Relaxed structures: P63/mmc Pm(0001) on Pnma TiSi(001)

13 cells of Pm(0001) on 6 of TiSi(001), with [52-70] along [1-30]; the film is strained by −1.5% and −4.8% in the plane and +4.6% along its normal. The learned potential PET-MAD placed the film on the substrate, for up to three pairs of terminations. DFT then relaxed up to 6 Å on each side of the interface, with the rest of the substrate held and the rest of the film rigid, and the same atoms of each slab alone.

The interface (Pm52Si60Ti60), relaxed in r2SCAN+rVV10:
172
Lattice="10.8808 6.4998 0 -10.8808 6.4998 0 0 0 35.84" pbc="T T F"
Si -8.162 6.716 6.649
Si -4.535 6.716 6.649
Si -0.908 6.716 6.649
Si 2.719 6.716 6.649
Si 6.346 6.716 6.649
Si 9.973 6.716 6.649
Ti -2.723 1.908 6.748
Ti 0.904 1.908 6.748
Ti -6.35 8.408 6.748
Ti -2.723 8.408 6.748
Ti 0.904 8.408 6.748
Ti 4.531 8.408 6.748
Si -4.536 3.554 7.574
Si -0.909 3.554 7.574
Si 2.718 3.554 7.574
Si -4.536 10.054 7.574
Si -0.909 10.054 7.574
Si 2.718 10.054 7.574
Ti -6.349 5.382 7.809
Ti -2.722 5.382 7.809
Ti 0.905 5.382 7.809
Ti 4.532 5.382 7.809
Ti 8.159 5.382 7.809
Ti 0.905 11.882 7.809
Ti -0.908 1.163 9.097
Si -2.721 2.981 9.132
Si 0.906 2.981 9.132
Si 4.533 2.981 9.132
Ti -8.162 7.663 9.097
Ti -4.535 7.663 9.097
Ti -0.908 7.663 9.097
Ti 2.719 7.663 9.097
Ti 6.346 7.663 9.097
Si -2.721 9.481 9.132
Si 0.906 9.481 9.132
Si 4.533 9.481 9.132
Si -9.975 6.213 10.208
Si -6.348 6.213 10.208
Si -2.721 6.213 10.208
Si 0.906 6.213 10.208
Si 4.533 6.213 10.208
Si 8.16 6.213 10.208
Ti -4.534 4.403 10.257
Ti -0.907 4.403 10.257
Ti 2.72 4.403 10.257
Ti 6.347 4.403 10.257
Ti -0.907 10.903 10.257
Ti 2.72 10.903 10.257
Ti -2.72 2.107 11.545
Ti 0.907 2.107 11.545
Ti -6.347 8.607 11.545
Ti -2.72 8.607 11.545
Ti 0.907 8.607 11.545
Ti 4.534 8.607 11.545
Si -8.161 6.786 11.627
Si -4.534 6.786 11.627
Si -0.907 6.786 11.627
Si 2.72 6.786 11.627
Si 6.347 6.786 11.627
Si 9.974 6.786 11.627
Si -4.534 3.536 12.678
Si -0.907 3.536 12.678
Si 2.72 3.536 12.678
Ti 0.91 5.349 12.743
Ti -6.347 5.353 12.745
Ti -2.72 5.352 12.746
Si -4.534 10.036 12.678
Si -0.907 10.036 12.678
Si 2.72 10.036 12.678
Ti 0.905 11.851 12.746
Ti 4.536 5.355 12.763
Ti 8.159 5.355 12.764
Ti -0.927 1.138 14.042
Ti -0.895 7.648 14.023
Ti 2.747 7.64 14.037
Ti 6.351 7.631 14.044
Ti -8.179 7.651 14.025
Ti -4.534 7.654 14.033
Si -2.726 2.962 14.136
Si 0.896 2.964 14.121
Si 4.531 2.962 14.139
Si -2.718 9.463 14.136
Si 0.918 9.461 14.12
Si 4.542 9.464 14.135
Si -9.991 6.213 15.138
Si -6.359 6.241 15.128
Si -2.714 6.234 15.132
Si 0.926 6.215 15.126
Si 4.546 6.192 15.18
Si 8.156 6.188 15.186
Ti 6.349 4.331 15.345
Ti -4.535 4.406 15.261
Ti -0.913 4.369 15.284
Ti 2.713 4.354 15.289
Ti -0.899 10.85 15.297
Ti 2.724 10.87 15.289
Ti -2.759 2.13 16.547
Ti 0.855 2.115 16.508
Ti 0.958 8.614 16.505
Ti 4.573 8.635 16.546
Si -8.189 6.821 16.618
Si -4.535 6.81 16.622
Si -0.875 6.819 16.591
Ti -6.355 8.625 16.554
Ti -2.715 8.621 16.553
Si 6.352 6.747 16.66
Si 2.742 6.783 16.657
Si 9.96 6.774 16.668
Ti 0.897 5.204 17.511
Ti -6.409 5.267 17.51
Ti -2.649 5.304 17.532
Ti 0.939 11.704 17.533
Ti 4.521 5.21 17.638
Ti 8.177 5.19 17.66
Si 2.663 3.36 17.812
Si -4.522 3.592 17.776
Si -0.847 9.864 17.801
Si -0.946 3.365 17.858
Si 2.739 9.842 17.878
Si -4.547 9.866 17.977
Pm 6.276 7.747 19.399
Pm -0.544 7.136 19.47
Pm -4.635 7.192 19.538
Pm -1.053 0.643 19.585
Pm -8.256 7.12 19.559
Pm 2.84 7.092 19.579
Pm 4.197 3.382 20.249
Pm 0.797 3.831 20.191
Pm -2.78 3.911 20.172
Pm -6.43 4.049 20.241
Pm -2.416 9.518 20.223
Pm 0.903 10.459 20.23
Pm 6.457 5.131 20.442
Pm 0.308 1.13 22.944
Pm -1.488 6.946 22.932
Pm 1.815 8.113 22.87
Pm 7.87 6.575 23.003
Pm 4.346 5.558 23.139
Pm -4.784 5.98 23.1
Pm 5.296 8.9 23.1
Pm -8.217 5.018 23.217
Pm -7.307 8.393 23.16
Pm -4.1 9.474 23.228
Pm -2.237 3.418 23.297
Pm 1.107 4.626 23.312
Pm -0.722 10.565 23.259
Pm -0.332 2.983 26.082
Pm 3.015 3.983 26.082
Pm -6.191 4.483 26.082
Pm 6.363 4.983 26.082
Pm -2.843 5.483 26.082
Pm 9.711 5.983 26.082
Pm 0.505 6.483 26.082
Pm -8.702 6.983 26.082
Pm 3.852 7.483 26.082
Pm -5.354 7.983 26.082
Pm 7.2 8.483 26.082
Pm -2.006 8.983 26.082
Pm 1.342 9.983 26.082
Pm -1.759 1.499 29.114
Pm 1.589 2.499 29.114
Pm 4.936 3.499 29.114
Pm -4.27 3.999 29.114
Pm -0.922 4.999 29.114
Pm 2.426 5.999 29.114
Pm -6.781 6.499 29.114
Pm 5.774 6.999 29.114
Pm -3.433 7.499 29.114
Pm -0.085 8.499 29.114
Pm 3.263 9.499 29.114
Pm -2.596 10.999 29.114
Pm 0.752 11.999 29.114

The strained slab of P63/mmc Pm(0001) alone (Pm52), relaxed in r2SCAN+rVV10:
52
Lattice="10.8808 6.4998 0 -10.8808 6.4998 0 0 0 23.04" pbc="T T F"
Pm 0 2.832 7.299
Pm 6.691 4.846 7.28
Pm 0.833 6.326 7.265
Pm -4.997 7.849 7.258
Pm 1.681 9.86 7.305
Pm -0.819 12.312 7.315
Pm 3.376 3.848 7.438
Pm -5.85 4.327 7.367
Pm -2.486 5.345 7.379
Pm -8.332 6.847 7.374
Pm 4.208 7.339 7.384
Pm 7.55 8.348 7.387
Pm -1.652 8.837 7.496
Pm 0.59 0.888 10.168
Pm -1.919 3.364 10.2
Pm 1.404 4.365 10.179
Pm -7.793 4.846 10.188
Pm 4.788 5.4 10.217
Pm -4.433 5.886 10.164
Pm 8.126 6.338 10.172
Pm -1.076 6.854 10.236
Pm 2.242 7.856 10.155
Pm -6.921 8.351 10.207
Pm 5.608 8.885 10.214
Pm -3.634 9.385 10.203
Pm -0.221 10.397 10.222
Pm 0.091 2.786 13.246
Pm 3.439 3.786 13.246
Pm -5.768 4.285 13.246
Pm 6.787 4.785 13.246
Pm -2.42 5.285 13.246
Pm 0.928 6.285 13.246
Pm -8.279 6.785 13.246
Pm 4.276 7.285 13.246
Pm -4.931 7.785 13.246
Pm 7.624 8.285 13.246
Pm -1.583 8.785 13.246
Pm 1.765 9.785 13.246
Pm -0.746 12.285 13.246
Pm -1.336 1.302 16.279
Pm 2.012 2.301 16.279
Pm 5.36 3.301 16.279
Pm -3.847 3.801 16.279
Pm -0.499 4.801 16.279
Pm 2.849 5.801 16.279
Pm -6.358 6.301 16.279
Pm 6.197 6.801 16.279
Pm -3.01 7.301 16.279
Pm 0.338 8.301 16.279
Pm 3.686 9.301 16.279
Pm -2.173 10.801 16.279
Pm 1.175 11.801 16.279
